Relaxed structures: I41/a CaZnF4(101) on P-3m1 BaMg2Bi2(10-11)

3 cells of CaZnF4(101) on 2 of BaMg2Bi2(10-11), with [13-1] along [2-1-1-3]; the film is strained by −2.0% and −3.5% in the plane and +3.1% along its normal. The learned potential PET-MAD placed the film on the substrate, for up to three pairs of terminations. DFT then relaxed up to 6 Å on each side of the interface, with the rest of the substrate held and the rest of the film rigid, and the same atoms of each slab alone.

The interface (12 Ba, 24 Bi, 24 Ca, 96 F, 24 Mg and 24 Zn atoms), relaxed in r2SCAN+rVV10:
204
Lattice="2.4302 9.2601 0 -9.721 0 0 0 0 53.76" pbc="T T F"
Mg -7.295 4.896 6.675
Mg -2.434 4.896 6.675
Bi -4.862 6.357 6.965
Bi -0.002 6.357 6.965
Ba -7.292 8.946 7.251
Ba -2.431 8.946 7.251
Bi -7.293 2.222 7.495
Bi -2.432 2.222 7.495
Mg -4.862 3.629 8.396
Mg -0.002 3.629 8.396
Mg -4.859 6.782 9.9
Mg 0.001 6.782 9.9
Bi -7.291 8.273 10.753
Bi -2.431 8.273 10.753
Ba -7.291 1.607 11.036
Ba -2.43 1.607 11.036
Bi -4.861 4.191 11.292
Bi 0 4.191 11.292
Mg -7.291 5.658 12.119
Mg -2.43 5.658 12.119
Mg -7.291 8.728 13.702
Mg -2.43 8.728 13.702
Bi -7.291 0.936 14.528
Bi -2.43 0.936 14.528
Ba -4.86 3.52 14.785
Ba 0 3.52 14.785
Bi -7.291 6.104 15.042
Bi -2.43 6.104 15.042
Mg -4.861 7.572 15.868
Mg 0 7.572 15.868
Mg -7.291 1.382 17.451
Mg -2.43 1.382 17.451
Bi -4.86 2.849 18.278
Bi 0 2.849 18.278
Ba -7.291 5.433 18.534
Ba -2.43 5.433 18.534
Bi -4.86 8.017 18.791
Bi 0 8.017 18.791
Mg -4.861 0.225 19.617
Mg 0 0.225 19.617
Mg -4.86 3.295 21.201
Mg 0 3.295 21.201
Bi -7.291 4.763 22.027
Bi -2.43 4.763 22.027
Ba -4.865 7.352 22.291
Ba 0.012 7.364 22.28
Bi -4.834 0.656 22.526
Bi -0.006 0.61 22.552
Mg -7.327 2.042 23.179
Mg -2.37 2.114 23.339
Mg -2.356 5.124 24.908
Mg -7.436 5.112 25.022
Bi -4.904 6.402 25.709
Bi -0.008 6.79 25.837
Bi -7.098 2.454 26.042
Ba -2.368 9.246 26.039
Bi -2.117 2.549 26.162
Ba -7.172 9.081 26.729
Mg -4.654 3.635 27.113
Mg -0.856 4.738 27.761
F -2.934 7.688 28.196
Zn -4.732 6.602 28.308
Zn -8.125 2.318 28.37
Zn -0.474 7.94 28.388
F -3.617 0.511 28.462
F 0.752 4.054 28.628
F -4.575 2.958 28.926
F -0.062 1.401 29.046
F -2.36 4.6 29.007
F -5.523 8.336 29.047
F 1.48 8.004 29.103
F -0.375 6.088 29.162
F -5.797 5.306 29.42
Ca -2.422 2.365 29.507
Ca -7.95 5.79 29.814
F -7.041 1.625 29.859
Ca -3.42 8.95 29.967
F -1.332 8.059 30.314
F -3.822 6.729 30.665
Ca -7.089 9.199 30.812
Ca -5.623 3.147 30.933
F -1.905 0.793 30.958
F -7.707 3.916 30.979
Ca -1.733 5.847 30.976
F -0.94 3.629 31.069
F -6.854 6.989 31.401
F -4.849 0.987 31.466
F -3.421 3.16 31.481
F 0.448 5.823 31.745
F -4.961 8.853 31.761
Zn -3.234 0.073 32.15
Zn 0.585 3.419 32.188
Zn -5.104 6.598 32.156
F -9.245 1.506 32.525
F -5.363 4.728 32.55
F -1.293 7.591 32.712
F -6.646 2.412 32.928
F 1.33 8.561 32.892
F -2.66 5.379 32.97
Zn -2.955 3.488 33.312
Zn 1.114 6.691 33.343
Zn -6.968 0.592 33.386
F -2.915 1.095 33.85
F -8.585 4.182 33.85
F -4.535 7.268 33.85
F -5.31 0.036 34.162
F -1.26 3.123 34.162
F -6.93 6.21 34.162
Ca -0.738 0.918 34.568
Ca -6.409 4.005 34.568
Ca -2.358 7.092 34.568
F -8.29 0.176 34.703
F -4.24 3.262 34.703
F -0.189 6.349 34.703
F -6.44 2.005 35.681
F -2.39 5.091 35.681
F 1.661 8.178 35.681
Ca -4.271 1.263 35.817
Ca -0.221 4.349 35.817
Ca -5.891 7.436 35.817
F 0.31 2.15 36.218
F -5.361 5.237 36.218
F -1.31 8.324 36.218
F -2.09 1.095 36.528
F -7.761 4.182 36.528
F -3.711 7.269 36.528
Zn -7.744 1.651 37.045
Zn -3.694 4.738 37.045
Zn 0.357 7.825 37.045
F -3.964 2.878 37.461
F 0.086 5.965 37.461
F -5.584 9.052 37.461
F -5.362 0.654 37.791
F -1.311 3.741 37.791
F -6.982 6.828 37.791
Zn -1.568 1.878 38.21
Zn -7.239 4.965 38.21
Zn -3.188 8.052 38.21
F -7.221 2.449 38.719
F -3.171 5.536 38.719
F 0.88 8.623 38.719
F 0.104 1.39 39.032
F -5.566 4.477 39.032
F -1.516 7.564 39.032
Ca -5.044 2.272 39.438
Ca -0.994 5.359 39.438
Ca -6.665 8.446 39.438
F -2.876 1.53 39.572
F 1.175 4.616 39.572
F -4.496 7.703 39.572
F -5.076 0.272 40.55
F -1.026 3.359 40.55
F -6.696 6.446 40.55
Ca -8.578 2.617 40.687
Ca -4.527 5.703 40.687
Ca -0.477 8.79 40.687
F -8.047 0.418 41.088
F -3.997 3.504 41.088
F 0.054 6.591 41.088
F -6.397 2.449 41.397
F -2.346 5.536 41.397
F 1.704 8.623 41.397
Zn -6.335 0.033 42.01
Zn -2.285 3.12 42.01
Zn -7.956 6.207 42.01
F -2.487 1.209 42.244
F -8.158 4.296 42.244
F -4.107 7.383 42.244
F 0.191 2.043 42.714
F -5.479 5.13 42.714
F -1.429 8.216 42.714
Zn -9.5 0.111 42.921
Zn -5.45 3.198 42.921
Zn -1.399 6.285 42.921
F -5.448 1.084 43.48
F -1.397 4.171 43.48
F -7.068 7.258 43.48
F -3.653 3.003 43.684
F 0.397 6.09 43.684
F -5.274 9.177 43.684
Ca -3.35 0.591 44.275
Ca 0.701 3.678 44.275
Ca -4.97 6.764 44.275
F -1.093 0.122 44.421
F -6.763 3.209 44.421
F -2.713 6.296 44.421
F -8.777 1.632 45.411
F -4.726 4.719 45.411
F -0.676 7.805 45.411
Ca -6.665 1.12 45.569
Ca -2.614 4.206 45.569
Ca 1.436 7.293 45.569
F -2.638 1.938 45.92
F -8.308 5.025 45.92
F -4.258 8.112 45.92
F -4.693 0.312 46.156
F -0.642 3.399 46.156
F -6.313 6.485 46.156
Zn -0.793 1.404 46.254
Zn -6.464 4.491 46.254
Zn -2.413 7.578 46.254
F -6.406 2.808 47.059
F -2.356 5.895 47.059
F 1.694 8.981 47.059

The strained slab of I41/a CaZnF4(101) alone (24 Ca, 96 F and 24 Zn atoms), relaxed in r2SCAN+rVV10:
144
Lattice="2.4302 9.2601 0 -9.721 0 0 0 0 32" pbc="T T F"
F -2.938 0.713 6.587
F -8.609 3.8 6.587
F -4.558 6.886 6.587
Zn -8.557 2.11 7.375
Zn -4.507 5.197 7.375
Zn -0.457 8.284 7.375
F -8.701 0.128 7.485
F -4.651 3.214 7.485
F -0.601 6.301 7.485
F -6.712 1.599 7.706
F -2.661 4.685 7.706
F 1.389 7.772 7.706
Ca -2.678 2.412 8.064
Ca 1.373 5.499 8.064
Ca -4.298 8.585 8.064
F -0.569 1.899 8.212
F -6.24 4.986 8.212
F -2.189 8.073 8.212
F -2.582 0.327 9.21
F -8.253 3.414 9.21
F -4.202 6.501 9.21
Ca -6.003 2.941 9.36
Ca -1.953 6.028 9.36
Ca 2.098 9.114 9.36
F -5.691 0.528 9.93
F -1.641 3.614 9.93
F -7.312 6.701 9.93
F -3.904 2.454 10.14
F 0.147 5.541 10.14
F -5.524 8.627 10.14
Zn -3.897 0.331 10.707
Zn 0.154 3.418 10.707
Zn -5.517 6.504 10.707
F 0.18 1.486 10.912
F -5.491 4.573 10.912
F -1.44 7.66 10.912
F -6.867 2.318 11.384
F -2.817 5.405 11.384
F 1.234 8.491 11.384
Zn -7.062 0.408 11.621
Zn -3.011 3.495 11.621
Zn 1.039 6.581 11.621
F -2.946 1.092 12.222
F -8.617 4.178 12.222
F -4.566 7.265 12.222
F -5.342 0.033 12.534
F -1.291 3.119 12.534
F -6.962 6.206 12.534
Ca -0.77 0.915 12.94
Ca -6.44 4.001 12.94
Ca -2.39 7.088 12.94
F -8.322 0.172 13.075
F -4.271 3.259 13.075
F -0.221 6.346 13.075
F -6.472 2.001 14.053
F -2.421 5.088 14.053
F 1.629 8.175 14.053
Ca -4.303 1.259 14.189
Ca -0.253 4.346 14.189
Ca -5.923 7.433 14.189
F 0.278 2.147 14.591
F -5.392 5.234 14.591
F -1.342 8.32 14.591
F -2.122 1.092 14.9
F -7.793 4.179 14.9
F -3.742 7.265 14.9
Zn -7.776 1.648 15.417
Zn -3.725 4.735 15.417
Zn 0.325 7.821 15.417
F -3.996 2.875 15.834
F 0.055 5.962 15.834
F -5.616 9.048 15.834
F -5.393 0.651 16.163
F -1.343 3.738 16.163
F -7.013 6.824 16.163
Zn -1.6 1.875 16.582
Zn -7.27 4.962 16.582
Zn -3.22 8.048 16.582
F -7.253 2.446 17.092
F -3.202 5.532 17.092
F 0.848 8.619 17.092
F 0.073 1.387 17.404
F -5.598 4.473 17.404
F -1.548 7.56 17.404
Ca -5.076 2.269 17.81
Ca -1.026 5.356 17.81
Ca -6.696 8.442 17.81
F -2.907 1.526 17.944
F 1.143 4.613 17.944
F -4.527 7.7 17.944
F -5.107 0.269 18.922
F -1.057 3.356 18.922
F -6.728 6.442 18.922
Ca -8.609 2.613 19.059
Ca -4.559 5.7 19.059
Ca -0.509 8.787 19.059
F -8.079 0.414 19.46
F -4.028 3.501 19.46
F 0.022 6.588 19.46
F -6.429 2.446 19.769
F -2.378 5.533 19.769
F 1.672 8.619 19.769
Zn -6.367 0.03 20.382
Zn -2.317 3.116 20.382
Zn -7.987 6.203 20.382
F -2.519 1.206 20.616
F -8.189 4.293 20.616
F -4.139 7.379 20.616
F 0.16 2.039 21.086
F -5.511 5.126 21.086
F -1.461 8.213 21.086
Zn -9.532 0.108 21.293
Zn -5.481 3.195 21.293
Zn -1.431 6.281 21.293
F -5.479 1.081 21.852
F -1.429 4.168 21.852
F -7.099 7.254 21.852
F -3.685 3 22.056
F 0.365 6.087 22.056
F -5.305 9.173 22.056
Ca -3.381 0.587 22.647
Ca 0.669 3.674 22.647
Ca -5.001 6.761 22.647
F -1.124 0.119 22.794
F -6.795 3.205 22.794
F -2.744 6.292 22.794
F -8.808 1.629 23.783
F -4.758 4.715 23.783
F -0.707 7.802 23.783
Ca -6.696 1.116 23.941
Ca -2.646 4.203 23.941
Ca 1.405 7.29 23.941
F -2.669 1.935 24.292
F -8.34 5.022 24.292
F -4.29 8.108 24.292
F -4.724 0.308 24.528
F -0.674 3.395 24.528
F -6.344 6.482 24.528
Zn -0.825 1.401 24.626
Zn -6.495 4.488 24.626
Zn -2.445 7.574 24.626
F -6.438 2.805 25.431
F -2.388 5.891 25.431
F 1.663 8.978 25.431

The interface (12 Ba, 24 Bi, 24 Ca, 96 F, 24 Mg and 24 Zn atoms), relaxed in r2SCAN+rVV10:
204
Lattice="2.4302 9.2601 0 -9.721 0 0 0 0 53.76" pbc="T T F"
Mg -7.295 4.896 6.502
Mg -2.434 4.896 6.502
Bi -4.862 6.357 6.793
Bi -0.002 6.357 6.793
Ba -7.292 8.946 7.079
Ba -2.431 8.946 7.079
Bi -7.293 2.222 7.323
Bi -2.432 2.222 7.323
Mg -4.862 3.629 8.224
Mg -0.002 3.629 8.224
Mg -4.859 6.782 9.728
Mg 0.001 6.782 9.728
Bi -7.291 8.273 10.581
Bi -2.431 8.273 10.581
Ba -7.291 1.607 10.864
Ba -2.43 1.607 10.864
Bi -4.861 4.191 11.12
Bi 0 4.191 11.12
Mg -7.291 5.658 11.946
Mg -2.43 5.658 11.946
Mg -7.291 8.728 13.53
Mg -2.43 8.728 13.53
Bi -7.291 0.936 14.356
Bi -2.43 0.936 14.356
Ba -4.86 3.52 14.613
Ba 0 3.52 14.613
Bi -7.291 6.104 14.87
Bi -2.43 6.104 14.87
Mg -4.861 7.572 15.696
Mg 0 7.572 15.696
Mg -7.291 1.382 17.279
Mg -2.43 1.382 17.279
Bi -4.86 2.849 18.106
Bi 0 2.849 18.106
Ba -7.291 5.433 18.362
Ba -2.43 5.433 18.362
Bi -4.86 8.017 18.619
Bi 0 8.017 18.619
Mg -4.861 0.225 19.445
Mg 0 0.225 19.445
Mg -4.86 3.295 21.029
Mg 0 3.295 21.029
Bi -7.291 4.763 21.855
Bi -2.43 4.763 21.855
Ba -4.881 7.345 22.125
Ba 0.03 7.365 22.143
Bi -4.887 0.674 22.343
Bi 0.02 0.644 22.425
Mg -2.408 2.073 23.145
Mg -7.333 2.155 23.18
Mg -2.36 5.229 24.71
Mg -7.315 5.311 24.789
Bi -4.746 6.542 25.647
Ba -4.952 0.034 25.736
Bi -0.002 6.812 25.73
Bi -2.337 2.322 26.064
Bi -7.304 2.673 26.11
Mg -0.194 4.117 26.635
Ba -7.016 9.018 26.63
Mg -4.636 3.837 26.919
F -4.936 0.358 28.425
F -0.435 4.035 28.598
F -6.472 7.249 28.646
F -3.92 4.35 28.725
Ca -2.748 0.361 28.9
Ca -4.316 6.621 28.866
Ca -8.091 3.237 29.113
F -0.588 0.161 29.343
F -7.835 0.992 29.384
F 0.113 7.388 29.429
F -2.248 6.089 29.605
F -5.953 2.918 29.651
Zn -2.065 4.093 29.789
Zn -7.816 7.035 30.015
Zn -5.964 0.835 30.056
F -2.473 2.225 30.129
F -7.822 5.101 30.315
F -3.863 8.2 30.368
F -5.12 5.858 30.805
F 0.505 2.724 30.916
F -1.24 9.059 30.853
Zn -9.293 0.75 30.955
Zn -1.25 7.064 31.002
Zn -5.324 3.98 31.142
F -1.244 4.701 31.533
F -6.901 7.851 31.532
F -5.308 1.617 31.721
F -3.618 3.703 31.953
F 0.44 6.753 31.974
F -7.701 0.546 32.064
F -1.002 0.669 32.311
Ca -3.118 1.474 32.374
Ca 0.876 4.507 32.39
Ca -4.731 7.6 32.399
F -6.679 3.791 32.478
F -2.542 6.889 32.457
F -4.748 5.646 33.53
F -8.791 2.597 33.581
Ca -2.591 4.915 33.611
Ca 1.444 8.008 33.618
F -0.678 8.788 33.561
Ca -6.667 1.809 33.65
F -2.078 2.708 34.023
F -7.749 5.795 34.023
F -3.699 8.881 34.023
F -4.479 1.653 34.332
F -0.428 4.74 34.332
F -6.099 7.826 34.332
Zn -0.411 2.209 34.85
Zn -6.082 5.296 34.85
Zn -2.031 8.383 34.85
F -0.681 0.349 35.266
F -6.352 3.436 35.266
F -2.302 6.523 35.266
F -7.75 1.212 35.596
F -3.699 4.299 35.596
F 0.351 7.386 35.596
Zn -3.956 2.436 36.014
Zn 0.094 5.522 36.014
Zn -5.576 8.609 36.014
F 0.112 3.007 36.524
F -5.559 6.093 36.524
F -1.508 9.18 36.524
F -2.284 1.948 36.836
F -7.954 5.035 36.836
F -3.904 8.121 36.836
Ca -7.432 2.83 37.242
Ca -3.382 5.917 37.242
Ca 0.668 9.003 37.242
F -5.264 2.087 37.376
F -1.213 5.174 37.376
F -6.884 8.261 37.376
F -7.464 0.83 38.355
F -3.414 3.917 38.355
F 0.637 7.003 38.355
Ca -5.295 0.088 38.491
Ca -1.245 3.174 38.491
Ca -6.915 6.261 38.491
F -0.714 0.975 38.892
F -6.385 4.062 38.892
F -2.334 7.149 38.892
F -8.785 3.007 39.201
F -4.735 6.094 39.201
F -0.684 9.181 39.201
Zn -8.768 0.477 39.719
Zn -4.718 3.563 39.719
Zn -0.667 6.65 39.719
F -4.988 1.704 40.135
F -0.938 4.79 40.135
F -6.608 7.877 40.135
F -2.335 2.566 40.465
F -8.006 5.653 40.465
F -3.955 8.74 40.465
Zn -2.592 0.703 40.884
Zn -8.263 3.79 40.884
Zn -4.212 6.877 40.884
F -8.245 1.274 41.393
F -4.195 4.361 41.393
F -0.144 7.448 41.393
F -0.92 0.215 41.706
F -6.59 3.302 41.706
F -2.54 6.389 41.706
F -3.957 0.316 42.143
Ca -6.072 1.093 42.107
F 0.093 3.402 42.143
Ca -2.021 4.179 42.107
F -5.577 6.489 42.143
Ca -7.692 7.266 42.107
Ca 0.127 1.485 43.334
F -2.022 2.238 43.347
Ca -5.543 4.572 43.334
F -7.693 5.325 43.347
Ca -1.493 7.659 43.334
F -3.643 8.412 43.347
F -5.055 2.343 43.741
F -1.005 5.429 43.741
F -6.675 8.516 43.741
F -7.434 1.269 44.197
F -3.384 4.356 44.197
F 0.666 7.442 44.197
F -3.419 0.186 44.783
Zn -3.397 2.169 44.754
F 0.631 3.272 44.783
Zn 0.653 5.256 44.754
F -5.039 6.359 44.783
Zn -5.017 8.342 44.754
F -0.59 0.869 45.5
F -6.261 3.956 45.5
F -2.211 7.043 45.5
Zn -6.575 2.016 45.815
Zn -2.524 5.103 45.815
Zn 1.526 8.189 45.815
F -2.383 3.003 46.218
F -8.053 6.09 46.218
F -4.003 9.177 46.218
F -4.715 1.824 46.46
F -0.664 4.911 46.46
F -6.335 7.998 46.46
Ca -0.218 2.696 46.679
Ca -5.889 5.782 46.679
Ca -1.838 8.869 46.679
F -7.854 2.345 47.234
F -3.804 5.432 47.234
F 0.246 8.518 47.234

The strained slab of I41/a CaZnF4(101) alone (24 Ca, 96 F and 24 Zn atoms), relaxed in r2SCAN+rVV10:
144
Lattice="2.4302 9.2601 0 -9.721 0 0 0 0 32" pbc="T T F"
F -4.847 0.592 6.639
F -0.797 3.68 6.637
F -6.469 6.767 6.64
Ca -2.763 0.229 7.18
Ca -8.435 3.315 7.181
Ca -4.385 6.402 7.181
F -7.99 1.098 7.395
F -3.939 4.185 7.397
F 0.111 7.272 7.394
F -6.272 3.005 7.652
F -2.223 6.09 7.652
F 1.828 9.178 7.653
Zn -6.132 0.912 8.058
Zn -2.08 3.998 8.059
Zn -7.754 7.084 8.06
F -2.379 2.053 8.361
F -8.049 5.138 8.361
F -3.998 8.226 8.361
Zn -9.294 0.753 9.108
F 0.451 2.738 9.083
Zn -5.244 3.84 9.107
F -5.22 5.825 9.083
Zn -1.193 6.927 9.106
F -1.169 8.912 9.082
F -5.242 1.668 9.663
F -1.192 4.755 9.663
F -6.862 7.84 9.663
F -7.617 0.596 10.101
F -3.566 3.683 10.099
F 0.487 6.77 10.097
F -0.939 0.693 10.522
Ca -3.091 1.442 10.525
F -6.61 3.78 10.522
Ca 0.96 4.529 10.524
F -2.559 6.866 10.521
Ca -4.71 7.616 10.525
F -8.731 2.613 11.719
F -4.681 5.7 11.72
F -0.63 8.786 11.719
Ca -6.618 1.835 11.754
Ca -2.567 4.922 11.754
Ca 1.483 8.008 11.754
F -2.04 2.718 12.151
F -7.71 5.805 12.151
F -3.66 8.892 12.151
F -4.44 1.663 12.46
F -0.389 4.75 12.46
F -6.06 7.837 12.46
Zn -0.373 2.219 12.978
Zn -6.043 5.306 12.978
Zn -1.993 8.393 12.978
F -0.643 0.36 13.394
F -6.313 3.446 13.394
F -2.263 6.533 13.394
F -7.711 1.222 13.724
F -3.66 4.309 13.724
F 0.39 7.396 13.724
Zn -3.918 2.446 14.143
Zn 0.133 5.533 14.143
Zn -5.538 8.619 14.143
F 0.15 3.017 14.652
F -5.52 6.104 14.652
F -1.47 9.19 14.652
F -2.245 1.958 14.965
F -7.916 5.045 14.965
F -3.865 8.132 14.965
Ca -7.394 2.84 15.37
Ca -3.343 5.927 15.37
Ca 0.707 9.014 15.37
F -5.225 2.098 15.505
F -1.175 5.184 15.505
F -6.845 8.271 15.505
F -7.425 0.84 16.483
F -3.375 3.927 16.483
F 0.675 7.013 16.483
Ca -5.257 0.098 16.619
Ca -1.206 3.184 16.619
Ca -6.877 6.271 16.619
F -0.675 0.986 17.02
F -6.346 4.072 17.02
F -2.296 7.159 17.02
F -8.746 3.017 17.33
F -4.696 6.104 17.33
F -0.646 9.191 17.33
Zn -8.729 0.487 17.847
Zn -4.679 3.573 17.847
Zn -0.629 6.66 17.847
F -4.949 1.714 18.264
F -0.899 4.8 18.264
F -6.569 7.887 18.264
F -2.296 2.577 18.594
F -7.967 5.663 18.594
F -3.916 8.75 18.594
Zn -2.553 0.713 19.012
Zn -8.224 3.8 19.012
Zn -4.174 6.887 19.012
F -8.206 1.284 19.522
F -4.156 4.371 19.522
F -0.106 7.458 19.522
F -0.881 0.226 19.834
F -6.552 3.312 19.834
F -2.501 6.399 19.834
Ca -6.033 1.103 20.235
Ca -1.983 4.19 20.235
Ca -7.653 7.276 20.235
F -3.918 0.326 20.271
F 0.132 3.413 20.271
F -5.539 6.499 20.271
Ca 0.166 1.496 21.462
F -1.984 2.248 21.475
Ca -5.504 4.582 21.462
F -7.654 5.335 21.475
Ca -1.454 7.669 21.462
F -3.604 8.422 21.475
F -5.016 2.353 21.869
F -0.966 5.44 21.869
F -6.637 8.526 21.869
F -7.396 1.279 22.325
F -3.345 4.366 22.325
F 0.705 7.452 22.325
F -3.381 0.196 22.912
Zn -3.359 2.179 22.882
F 0.67 3.283 22.912
Zn 0.692 5.266 22.882
F -5.001 6.369 22.912
Zn -4.979 8.353 22.882
F -0.552 0.88 23.628
F -6.222 3.966 23.628
F -2.172 7.053 23.628
Zn -6.536 2.026 23.944
Zn -2.486 5.113 23.944
Zn 1.565 8.2 23.944
F -2.344 3.014 24.347
F -8.014 6.1 24.347
F -3.964 9.187 24.347
F -4.676 1.834 24.589
F -0.626 4.921 24.589
F -6.296 8.008 24.589
Ca -0.179 2.706 24.807
Ca -5.85 5.793 24.807
Ca -1.8 8.879 24.807
F -7.816 2.355 25.363
F -3.765 5.442 25.363
F 0.285 8.529 25.363
